Relaxed structures from a DFT study of interstitial H near the interface of amorphous Al2O3 on amorphous InGaZn4O7

They can include metastable forms and reference structures, such as a clean host or a free molecule. Learned potentials proposed many of the starting structures, and made any amorphous part.

A periodic cell (Al52Ga11HIn11O155Zn44, charge +1), relaxed in r2SCAN:
274
Lattice="11 0 0 0 11 0 0 0 25.5228" pbc="T T T"
O 2.178 0.322 -0.001
Al 3.621 1.354 0.046
Zn 3.563 4.388 0.052
Zn 0.556 1.334 0.205
O 5.516 3.894 0.173
O 8.562 7.753 0.177
Al 10.68 4.58 0.355
Zn 2.254 6.957 0.366
Zn 10.517 7.901 0.443
Zn 5.089 8.637 0.387
Ga 6.644 0.501 0.516
O 7.004 9.731 0.587
In 7.561 5.818 0.667
O 3.205 8.836 0.789
Zn 8.616 2.315 1.416
O 2.99 5.597 1.446
O 6.014 7.2 1.436
O 3.953 1.883 1.702
O 10.421 1.565 1.834
O 6.875 1.371 2.122
O 7.761 3.99 2.067
O 10.848 4.475 2.147
O 0.868 7.603 2.095
In 7.747 8.454 2.129
In 5.704 3.2 2.274
Zn 4.463 6.518 2.382
Zn 1.351 5.7 2.583
O 8.702 6.607 2.577
Zn 2.36 8.895 2.62
Zn 10.695 10.903 2.785
Ga 3.05 0.959 3.042
O 9.539 9.364 2.975
O 1.665 10.684 3.035
Zn 0.33 2.781 3.175
O 4.879 4.883 3.33
Zn 10.482 7.676 3.527
In 8.947 4.821 3.645
O 3.797 7.911 3.616
O 6.955 9.585 3.668
Zn 6.318 0.62 3.845
O 2.16 2.432 3.809
O 4.402 10.983 3.81
O 5.481 2.51 4.388
Zn 5.253 8.969 4.436
O 1.949 5.459 4.453
Ga 8.652 10.017 4.623
O 10.206 3.376 4.719
In 3.437 3.845 4.657
O 10.287 0.176 4.799
Zn 5.746 5.765 4.841
O 0.945 8.397 4.843
O 9.957 6.325 5.054
Zn 2.615 7.29 5.064
Zn 1.064 10.355 5.115
O 7.568 5.017 5.281
O 7.667 0.443 5.365
O 6.373 7.395 5.577
Zn 4.304 0.565 5.676
In 0.38 4.83 5.762
O 8.932 8.662 5.85
Zn 9.435 1.564 5.934
Ga 8.15 6.867 5.92
O 2.443 0.262 6.15
O 4.643 4.669 6.096
In 6.46 3.25 6.173
O 5.027 9.766 6.205
In 10.794 7.992 6.594
O 1.819 3.565 6.684
O 3.285 7.706 6.819
Zn 6.623 10.803 6.899
O 5.398 1.477 7.034
Zn 1.489 1.634 7.005
O 8.218 2.486 7.146
Zn 5.367 8.143 7.23
Zn 2.873 9.608 7.324
O 0.578 6.184 7.433
O 0.837 9.476 7.539
O 10.706 1.451 7.644
O 8.723 6.872 7.754
Zn 4.674 5.114 7.978
O 6.248 4.038 8.209
Zn 2.363 6.783 8.2
O 6.751 9.62 8.415
Ga 1.969 3.812 8.539
O 5.585 6.756 8.542
Zn 4.23 1.232 8.557
Zn 9.714 2.875 8.551
Zn 0.068 10.807 8.691
Zn 7.007 2.35 8.775
Zn 7.294 5.63 8.832
O 2.531 2.09 8.937
Zn 10.225 5.745 8.913
O 3.871 10.33 8.866
O 3.112 5.106 9.141
In 8.346 8.517 9.126
O 0.384 4.031 9.414
O 8.787 4.487 9.352
O 9.524 10.12 9.734
O 2.377 7.715 9.841
O 5.685 1.413 9.916
Zn 5.709 10.257 10.041
O 8.567 2.054 10.08
O 10.432 7.167 10.254
O 7.523 7.106 10.426
Zn 5.522 7.281 10.393
O 1.127 10.89 10.372
In 2.88 9.625 10.577
Ga 8.58 0.38 10.818
In 2.13 1.672 11.015
Ga 1.087 7.19 10.986
Ga 8.414 3.702 11.098
Zn 3.476 5.095 11.209
O 4.762 8.857 11.222
O 6.59 3.929 11.341
O 7.16 10.404 11.336
Ga 5.416 2.483 11.373
Zn 0.386 4.395 11.365
O 3.709 3.184 11.55
Zn 10.754 9.945 11.565
Zn 8.971 6.951 11.716
O 3.492 0.292 11.8
O 9.599 4.964 11.848
O 4.904 6.168 11.964
O 1.692 5.766 12.055
O 1.29 8.725 12.069
O 9.745 0.437 12.234
O 0.709 2.671 12.16
O 9.394 8.695 12.613
Zn 6.454 5.329 12.756
O 8.447 2.686 12.881
H 1.827 8.424 12.854
Zn 4.702 7.888 12.96
Zn 7.672 9.608 12.989
O 5.635 1.634 13.12
Ga 10.165 2.013 13.138
Al 4.118 0.545 13.4
O 7.991 6.283 13.583
Zn 9.627 5.285 13.803
O 2.885 7.633 13.817
Zn 4.304 3.277 14.001
Al 1.979 6.076 14.018
Ga 7.102 2.443 14.103
Zn 1.566 2.719 14.138
O 6.283 8.341 14.088
Zn 10.522 8.534 14.127
O 2.729 4.454 14.219
O 3.175 1.679 14.252
O 6.186 4.097 14.317
O 0.208 6.661 14.294
O 4.182 10.004 14.345
O 0.194 1.289 14.425
O 10.517 3.755 14.395
O 7.192 10.627 14.605
O 1.128 9.603 14.796
Al 7.525 7.349 14.942
Al 2.791 8.983 14.976
Al 5.753 9.778 15.269
Al 0.36 0.031 15.545
O 9.056 7.968 15.671
O 7.781 1.898 15.751
Al 8.108 0.192 15.969
Al 5.917 4.787 16.04
O 4.374 5.707 16.003
O 1.893 6.017 16.001
O 9.712 10.455 15.963
O 4.584 3.243 16.118
Al 10.746 3.761 16.113
Al 3.001 4.417 16.135
Al 0.272 6.656 16.127
O 1.491 3.267 16.249
O 6.865 6.387 16.226
O 5.315 0.161 16.555
O 10.109 5.43 16.61
O 3.141 8.456 16.591
O 6.367 8.9 16.694
O 0.943 0.524 17.043
O 7.396 4.155 16.973
Al 9.718 8.986 16.974
Al 4.83 1.793 17.094
O 0.305 8.174 17.081
O 9.836 2.857 17.244
Al 3.511 6.469 17.412
Al 1.621 2.002 17.524
Al 7.946 2.525 17.527
Al 8.543 5.358 17.556
O 7.729 0.028 17.718
Al 6.419 7.467 17.807
O 3.288 1.548 17.94
O 3.084 4.708 17.926
Al 1.906 8.66 17.87
Al 6.074 10.257 17.989
O 6.154 2.342 18.192
O 5.027 6.552 18.433
O 7.798 6.619 18.561
O 2.417 7.184 18.619
O 9.459 9.429 18.667
O 1.084 2.937 18.916
O 2.224 10.053 18.852
O 8.768 1.907 19.103
Al 10.19 3.069 19.112
O 9.164 4.573 19.1
O 5.974 8.823 19.076
O 5.091 0.142 19.336
Al 8.932 0.147 19.252
Al 3.332 0.364 19.265
Al 2.508 4.176 19.487
Al 5.739 3.095 19.719
O 6.455 4.693 20.045
O 3.939 3.099 20.106
O 1.132 5.29 20.064
Al 5.189 5.929 20.084
O 0.73 8.418 20.112
Al 9.999 8.503 20.065
Al 8.184 5.624 20.166
O 10.667 0.257 20.258
Al 2.028 6.952 20.338
Al 1.18 10.153 20.43
O 9.345 6.987 20.473
O 3.564 5.578 20.634
Al 5.035 8.643 20.575
O 7.748 10.797 20.559
O 2.439 0.439 20.799
Al 6.104 0.346 20.886
O 10.529 3.031 20.945
O 3.302 8.334 20.975
O 5.91 2.075 21.15
O 5.855 7.157 21.187
Al 0.565 4.367 21.429
O 9.522 9.187 21.644
Al 10.74 1.431 21.676
O 5.289 9.98 21.669
Al 4.26 2.631 21.853
O 2.181 3.764 22.048
O 8.364 5.549 22.032
O 1.823 6.641 22.142
Al 9.027 7.298 22.198
Al 8.402 10.479 22.232
O 0.949 10.066 22.358
O 9.228 1.126 22.522
Al 3.282 5.335 22.515
Al 2.349 0.323 22.591
O 3.965 1.146 22.776
O 4.713 4.088 22.814
Al 2.967 8.072 22.754
O 1.061 1.615 22.946
O 6.831 0.323 22.991
O 10.781 4.814 22.97
O 7.628 7.945 23.006
Al 5.971 7.221 23.088
O 4.207 6.832 23.158
Al 8.95 4.58 23.349
O 10.432 7.495 23.286
O 7.548 3.379 23.401
Al 10.616 9.311 23.385
Al 5.065 10.562 23.398
O 3.251 9.848 23.496
Al 7.895 1.659 23.553
Al 0.814 6.356 23.667
Al 1.641 3.265 23.78
O 8.963 9.948 23.9
Al 6.037 4.22 24.004
O 2.277 5.094 24.096
O 5.752 8.867 24.103
O 6.534 5.883 24.212
O 1.935 7.865 24.233
Al 7.7 8.889 24.563
O 3.025 2.738 24.754
Al 2.12 9.57 25.023
O 5.048 0.413 25.093
O 0.396 3.162 25.116
O 9.071 4.731 25.133
O 0.296 9.542 25.097
O 8.017 1.474 25.279
O 0.342 6.146 25.437

A periodic cell (Al52Ga11HIn11O155Zn44, charge -1), relaxed in r2SCAN:
274
Lattice="11 0 0 0 11 0 0 0 25.5228" pbc="T T T"
Al 3.608 1.372 0.035
Zn 3.564 4.419 0.014
Zn 0.546 1.345 0.179
O 5.512 3.898 0.152
O 8.555 7.769 0.164
Al 10.684 4.596 0.33
Zn 2.243 6.984 0.356
Zn 10.514 7.92 0.418
Zn 5.076 8.645 0.366
Ga 6.631 0.514 0.498
In 7.555 5.824 0.649
O 6.99 9.744 0.574
O 3.196 8.858 0.774
Zn 8.616 2.298 1.426
O 2.986 5.614 1.419
O 5.997 7.207 1.416
O 3.947 1.873 1.698
O 10.422 1.552 1.819
O 7.757 3.979 2.05
O 6.864 1.362 2.115
O 10.853 4.475 2.12
O 0.863 7.605 2.088
In 7.741 8.454 2.106
In 5.696 3.195 2.258
Zn 4.455 6.519 2.375
O 8.667 6.591 2.549
Zn 1.352 5.706 2.57
Zn 2.358 8.898 2.617
Zn 10.73 10.889 2.794
O 9.537 9.363 2.933
Ga 3.044 0.943 3.045
O 1.671 10.672 3.023
Zn 0.33 2.775 3.145
O 4.856 4.872 3.308
Zn 10.475 7.682 3.532
In 8.938 4.812 3.628
O 3.785 7.905 3.613
O 6.942 9.582 3.635
O 2.152 2.423 3.794
O 4.394 10.98 3.824
Zn 6.297 0.621 3.85
O 5.497 2.514 4.363
O 1.952 5.448 4.432
Zn 5.273 8.925 4.438
Ga 8.639 10.008 4.583
O 10.194 3.345 4.685
In 3.425 3.824 4.658
O 10.277 0.152 4.782
Zn 5.731 5.725 4.826
O 0.901 8.351 4.86
O 9.957 6.272 5.014
Zn 2.591 7.295 5.065
O 7.666 0.427 5.347
O 7.558 4.998 5.266
Zn 0.981 10.286 5.267
O 6.338 7.363 5.549
Zn 4.286 0.472 5.712
In 0.382 4.793 5.731
O 8.919 8.609 5.745
Zn 9.436 1.558 5.908
Ga 8.113 6.846 5.897
O 4.643 4.636 6.088
O 2.436 0.201 6.19
In 6.453 3.21 6.17
O 5.102 9.738 6.196
O 1.839 3.552 6.648
In 10.723 7.902 6.618
O 3.252 7.728 6.817
Zn 6.666 10.777 6.919
O 5.398 1.434 7.02
Zn 1.537 1.622 7.03
O 8.206 2.449 7.132
Zn 5.354 8.144 7.249
O 0.589 6.119 7.409
O 0.731 9.498 7.432
Zn 2.783 9.568 7.45
O 10.716 1.461 7.582
O 8.761 6.883 7.703
Zn 4.681 5.083 7.973
O 6.258 4.018 8.193
Zn 2.369 6.748 8.197
O 6.788 9.575 8.428
Zn 9.721 2.837 8.541
Ga 1.986 3.803 8.516
O 5.569 6.733 8.514
Zn 4.247 1.162 8.567
Zn 0.047 10.828 8.66
Zn 7.013 2.333 8.785
Zn 7.303 5.596 8.839
O 2.568 2.084 8.873
Zn 10.258 5.66 8.915
O 3.852 10.276 8.925
O 3.119 5.097 9.118
In 8.392 8.476 9.196
O 8.797 4.433 9.326
O 0.413 3.968 9.423
O 9.524 10.138 9.703
O 2.34 7.731 9.791
O 5.693 1.391 9.909
O 8.578 2.012 10.062
Zn 5.701 10.205 10.053
O 10.41 7.12 10.165
O 1.172 10.961 10.263
O 7.497 7.003 10.366
Zn 5.499 7.241 10.378
In 2.84 9.579 10.709
Ga 8.577 0.354 10.842
In 2.159 1.677 10.986
Ga 1.048 7.256 10.99
Ga 8.442 3.627 11.112
Zn 3.455 5.09 11.235
O 4.77 8.812 11.231
O 6.62 3.887 11.336
O 7.147 10.394 11.342
Ga 5.418 2.461 11.374
Zn 0.438 4.358 11.395
O 3.712 3.17 11.465
Zn 10.817 9.988 11.49
Zn 8.947 6.829 11.671
O 3.499 0.291 11.823
O 9.623 4.902 11.817
O 1.698 5.78 12.005
O 4.922 6.13 11.955
O 1.195 8.764 12.005
O 9.781 0.413 12.216
O 0.747 2.63 12.191
O 9.267 8.569 12.431
Zn 6.449 5.277 12.767
O 8.487 2.613 12.877
Zn 4.725 7.852 12.983
Zn 7.705 9.549 12.985
O 5.672 1.612 13.093
Ga 10.227 1.929 13.216
Al 4.175 0.532 13.409
O 7.991 6.177 13.595
Zn 10.745 8.505 13.67
Zn 9.645 5.209 13.78
O 2.979 7.608 13.893
Al 1.973 6.119 13.993
Ga 7.128 2.41 14.093
Zn 4.316 3.293 14.107
O 0.148 6.646 14.137
O 6.367 8.31 14.098
Zn 1.615 2.665 14.179
O 2.712 4.455 14.193
H 0.166 9.876 14.164
O 3.256 1.669 14.287
O 6.19 4.058 14.334
O 4.338 9.982 14.306
O 10.497 3.654 14.392
O 0.308 1.196 14.491
O 7.279 10.647 14.584
Al 7.586 7.275 14.946
Al 3.074 8.915 15.077
Al 5.88 9.761 15.252
O 7.813 1.902 15.747
Al 0.439 10.971 15.727
O 9.098 7.788 15.758
O 1.751 6.044 15.888
O 1.813 9.816 15.876
Al 8.178 0.196 15.978
O 4.333 5.686 15.998
Al 0.1 6.731 15.987
Al 10.737 3.752 16.108
Al 2.904 4.532 16.133
Al 5.88 4.772 16.068
O 9.726 10.414 16.061
O 4.595 3.254 16.165
O 6.783 6.389 16.207
O 1.487 3.304 16.269
O 5.34 0.145 16.546
O 10.075 5.399 16.535
O 3.578 8.255 16.629
O 6.563 8.948 16.698
O 7.364 4.158 17.02
Al 9.713 8.918 16.978
Al 4.819 1.776 17.083
O 0.288 8.123 17.084
O 0.591 0.778 17.247
O 9.779 2.945 17.274
Al 3.599 6.559 17.442
Al 7.929 2.504 17.536
Al 2.007 8.777 17.526
Al 1.593 2.079 17.583
Al 8.583 5.314 17.561
O 7.737 0.136 17.735
Al 6.463 7.467 17.769
O 3.255 1.527 17.902
O 3.039 4.812 17.92
Al 6.122 10.269 17.968
O 6.135 2.325 18.202
O 5.097 6.532 18.451
O 7.83 6.609 18.53
O 2.416 7.33 18.554
O 9.425 9.434 18.671
O 2.183 10.044 18.759
O 1.101 3.044 18.965
O 5.987 8.83 19.046
O 8.765 1.949 19.144
Al 10.185 3.095 19.115
O 9.208 4.617 19.138
Al 8.955 0.18 19.225
Al 3.309 0.318 19.196
O 5.072 0.127 19.303
Al 2.515 4.273 19.487
Al 5.742 3.12 19.702
O 3.946 3.149 20.076
O 6.481 4.701 20.07
O 1.13 5.381 20.063
Al 5.217 5.939 20.095
Al 9.979 8.536 20.066
Al 8.189 5.655 20.155
O 0.695 8.445 20.204
O 10.659 0.276 20.256
Al 1.985 7.068 20.259
Al 1.168 10.167 20.346
O 9.312 7.03 20.481
Al 5.042 8.666 20.542
O 7.75 10.834 20.547
O 3.582 5.605 20.616
O 2.443 0.417 20.747
Al 6.092 0.363 20.822
O 10.524 3.056 20.959
O 3.313 8.378 20.954
O 5.895 2.082 21.129
O 5.865 7.186 21.186
Al 0.563 4.406 21.39
O 5.312 10.002 21.648
Al 10.738 1.448 21.666
O 9.501 9.217 21.657
Al 4.248 2.656 21.815
O 2.182 3.799 22.016
O 8.365 5.573 22.037
O 1.838 6.685 22.116
Al 9.02 7.322 22.202
Al 8.388 10.514 22.223
O 0.934 10.113 22.361
Al 2.34 0.332 22.544
O 9.23 1.151 22.529
Al 3.273 5.373 22.475
O 3.947 1.17 22.74
Al 2.965 8.095 22.722
O 4.708 4.104 22.795
O 1.075 1.646 22.915
O 10.793 4.845 22.95
O 6.83 0.345 23.009
O 7.624 7.955 23.019
O 4.205 6.856 23.143
Al 5.965 7.245 23.079
Al 8.965 4.593 23.328
O 10.432 7.523 23.282
O 7.55 3.398 23.392
Al 10.605 9.345 23.361
Al 5.063 10.591 23.368
O 3.253 9.87 23.471
Al 7.894 1.68 23.553
Al 0.823 6.387 23.637
Al 1.641 3.288 23.746
O 8.953 9.976 23.902
Al 6.031 4.235 23.981
O 2.278 5.115 24.069
O 5.742 8.892 24.088
O 6.513 5.9 24.209
O 1.939 7.889 24.218
Al 7.693 8.913 24.554
O 3.013 2.759 24.745
Al 2.115 9.592 24.995
O 5.036 0.439 25.071
O 0.389 3.175 25.085
O 9.074 4.752 25.113
O 0.29 9.561 25.085
O 8.009 1.495 25.279
O 0.345 6.164 25.415
O 2.169 0.339 25.504

A periodic cell (Al52Ga11HIn11O155Zn44, net moment 1 μB), relaxed in r2SCAN:
274
Lattice="11 0 0 0 11 0 0 0 25.5228" pbc="T T T"
Zn 3.559 4.394 0.046
Al 3.614 1.351 0.051
Zn 0.549 1.33 0.209
O 5.512 3.892 0.171
O 8.556 7.751 0.169
Al 10.676 4.578 0.35
Zn 2.239 6.969 0.38
Zn 10.51 7.903 0.442
Zn 5.082 8.633 0.38
Ga 6.639 0.499 0.513
O 6.998 9.729 0.578
In 7.556 5.813 0.664
O 3.201 8.841 0.79
Zn 8.615 2.3 1.427
O 2.987 5.6 1.441
O 6.006 7.196 1.429
O 3.951 1.87 1.709
O 10.421 1.554 1.838
O 6.87 1.364 2.12
O 7.759 3.981 2.066
O 10.848 4.47 2.142
O 0.87 7.6 2.089
In 7.746 8.451 2.119
In 5.698 3.195 2.276
Zn 4.458 6.517 2.386
Zn 1.351 5.697 2.587
O 8.691 6.598 2.563
Zn 2.36 8.896 2.635
Zn 10.729 10.892 2.805
O 9.542 9.364 2.95
O 1.676 10.678 3.039
Ga 3.05 0.95 3.06
Zn 0.335 2.774 3.168
O 4.869 4.877 3.327
Zn 10.482 7.682 3.53
In 8.948 4.817 3.64
O 3.797 7.908 3.623
O 6.952 9.584 3.651
O 2.162 2.432 3.809
O 4.407 10.981 3.825
Zn 6.314 0.621 3.852
O 5.49 2.512 4.386
O 1.954 5.459 4.449
Zn 5.266 8.954 4.445
Ga 8.65 10.017 4.599
O 10.205 3.362 4.71
In 3.431 3.84 4.675
O 10.288 0.163 4.794
Zn 5.74 5.753 4.835
O 0.929 8.371 4.843
O 9.962 6.297 5.038
Zn 2.61 7.296 5.077
Zn 1.019 10.317 5.24
O 7.568 5.016 5.274
O 7.674 0.441 5.353
O 6.357 7.386 5.569
Zn 4.316 0.534 5.7
In 0.386 4.817 5.755
O 8.929 8.636 5.787
Zn 9.448 1.579 5.91
Ga 8.132 6.863 5.912
O 4.653 4.663 6.099
O 2.461 0.249 6.175
In 6.463 3.241 6.177
O 5.078 9.763 6.209
In 10.758 7.941 6.598
O 1.855 3.581 6.661
O 3.278 7.728 6.828
Zn 6.662 10.802 6.916
O 5.416 1.465 7.04
Zn 1.55 1.653 7.028
O 8.222 2.477 7.137
Zn 5.377 8.16 7.25
O 0.595 6.164 7.426
O 0.785 9.516 7.424
Zn 2.853 9.604 7.391
O 10.732 1.493 7.587
O 8.759 6.895 7.731
Zn 4.697 5.12 7.982
O 6.269 4.045 8.204
Zn 2.37 6.79 8.217
O 6.792 9.614 8.429
Zn 9.729 2.876 8.537
Ga 2 3.835 8.525
O 5.609 6.761 8.536
Zn 4.258 1.188 8.578
Zn 0.069 10.845 8.622
Zn 7.02 2.355 8.779
Zn 7.317 5.633 8.843
O 2.588 2.123 8.903
Zn 10.256 5.729 8.932
O 3.882 10.296 8.906
O 3.134 5.129 9.132
In 8.386 8.511 9.171
O 8.807 4.478 9.334
O 0.412 4.017 9.403
O 9.553 10.154 9.698
O 2.356 7.744 9.833
O 5.721 1.402 9.921
O 8.585 2.051 10.067
Zn 5.715 10.23 10.067
O 10.425 7.164 10.228
O 1.203 10.976 10.227
O 7.541 7.077 10.422
Zn 5.539 7.277 10.396
In 2.871 9.611 10.67
Ga 8.573 0.378 10.81
In 2.165 1.698 11.001
Ga 1.071 7.277 11.03
Ga 8.433 3.694 11.094
Zn 3.471 5.12 11.218
O 4.779 8.837 11.241
O 6.611 3.915 11.331
O 7.198 10.35 11.334
Ga 5.424 2.478 11.374
Zn 0.416 4.418 11.358
Zn 10.843 10.056 11.433
O 3.723 3.199 11.524
Zn 8.986 6.96 11.739
O 3.583 0.329 11.753
O 9.615 4.956 11.83
O 4.943 6.144 11.944
O 1.703 5.789 12.03
O 1.204 8.812 12.031
O 9.765 0.445 12.198
O 0.723 2.686 12.152
O 9.405 8.655 12.649
Zn 6.478 5.309 12.759
H 1.323 0.211 12.893
O 8.455 2.673 12.877
Zn 4.74 7.847 12.977
Zn 7.75 9.589 13.019
O 5.654 1.634 13.118
Ga 10.18 2.014 13.128
Al 4.144 0.538 13.389
O 8.003 6.237 13.604
Zn 0.018 8.586 13.678
Zn 9.669 5.29 13.784
O 3.011 7.541 13.87
Zn 4.306 3.277 14.021
Al 2.002 6.083 14.009
Ga 7.114 2.437 14.106
Zn 1.571 2.709 14.135
O 6.339 8.327 14.1
O 3.188 1.671 14.235
O 2.721 4.441 14.213
O 0.219 6.676 14.219
O 6.18 4.084 14.322
O 4.227 9.995 14.321
O 0.189 1.263 14.428
O 10.528 3.736 14.386
O 7.209 10.641 14.598
O 1.233 9.625 14.839
Al 2.861 8.928 14.935
Al 7.572 7.317 14.964
Al 5.786 9.765 15.247
Al 0.36 0 15.56
O 7.798 1.897 15.754
O 9.045 7.825 15.838
Al 8.124 0.188 15.97
Al 5.891 4.782 16.042
O 4.343 5.699 16.001
O 1.819 6.016 15.979
Al 0.182 6.717 16.047
O 9.709 10.423 15.956
O 4.575 3.246 16.129
Al 10.753 3.777 16.108
Al 2.961 4.44 16.131
O 1.49 3.257 16.246
O 6.821 6.378 16.228
O 5.318 0.166 16.546
O 10.099 5.422 16.581
O 3.185 8.425 16.584
O 6.361 8.906 16.696
O 7.388 4.157 16.97
Al 9.726 8.966 16.969
O 0.904 0.535 17.062
Al 4.827 1.791 17.09
O 0.329 8.196 17.067
O 9.846 2.862 17.239
Al 3.503 6.494 17.4
Al 1.61 2.003 17.524
Al 7.952 2.536 17.519
Al 8.532 5.382 17.526
O 7.728 0.026 17.719
Al 6.412 7.464 17.793
Al 1.923 8.659 17.826
O 3.279 1.541 17.933
O 3.06 4.728 17.922
Al 6.071 10.253 17.972
O 6.153 2.34 18.192
O 5.017 6.558 18.43
O 7.774 6.61 18.567
O 2.416 7.202 18.623
O 9.469 9.434 18.667
O 2.214 10.041 18.84
O 1.084 2.944 18.919
O 8.771 1.909 19.096
Al 10.187 3.079 19.099
O 9.162 4.582 19.081
O 5.972 8.826 19.075
Al 8.93 0.146 19.237
Al 3.321 0.352 19.25
O 5.081 0.139 19.323
Al 2.5 4.187 19.478
Al 5.732 3.096 19.711
O 6.447 4.691 20.048
O 3.932 3.104 20.099
O 1.127 5.297 20.069
Al 8.178 5.625 20.147
Al 5.184 5.931 20.075
O 0.722 8.413 20.147
Al 9.995 8.505 20.062
O 10.668 0.257 20.261
Al 2.017 6.964 20.334
Al 1.175 10.147 20.422
O 9.336 6.991 20.467
O 3.562 5.579 20.634
Al 5.033 8.645 20.57
O 7.748 10.807 20.556
O 2.44 0.427 20.792
Al 6.096 0.345 20.859
O 10.521 3.035 20.94
O 3.302 8.339 20.981
O 5.9 2.07 21.142
O 5.849 7.157 21.187
Al 0.561 4.366 21.425
O 9.513 9.188 21.645
Al 10.735 1.434 21.669
O 5.292 9.986 21.663
Al 4.251 2.631 21.843
O 2.178 3.762 22.046
O 8.363 5.545 22.024
O 1.825 6.641 22.143
Al 9.023 7.295 22.191
Al 8.398 10.485 22.228
O 0.945 10.068 22.362
O 9.226 1.13 22.524
Al 3.277 5.335 22.509
Al 2.343 0.32 22.585
O 3.956 1.148 22.772
O 4.707 4.082 22.813
Al 2.966 8.07 22.754
O 1.058 1.617 22.937
O 6.831 0.322 23.002
O 10.779 4.812 22.968
O 7.625 7.938 23.005
Al 5.967 7.217 23.082
O 4.204 6.827 23.161
Al 8.946 4.58 23.343
O 10.43 7.492 23.28
O 7.544 3.377 23.4
Al 10.61 9.31 23.378
Al 5.064 10.567 23.39
O 3.251 9.847 23.494
Al 7.894 1.658 23.557
Al 0.813 6.356 23.665
Al 1.638 3.262 23.777
O 8.958 9.947 23.897
Al 6.031 4.216 24.001
O 2.272 5.089 24.093
O 5.747 8.866 24.096
O 6.53 5.878 24.208
O 1.934 7.864 24.235
Al 7.694 8.888 24.555
O 3.018 2.737 24.761
Al 2.116 9.569 25.02
O 5.042 0.415 25.089
O 0.39 3.158 25.113
O 9.067 4.731 25.128
O 0.291 9.538 25.093
O 8.016 1.474 25.283
O 0.335 6.145 25.433
O 2.17 0.321 25.513
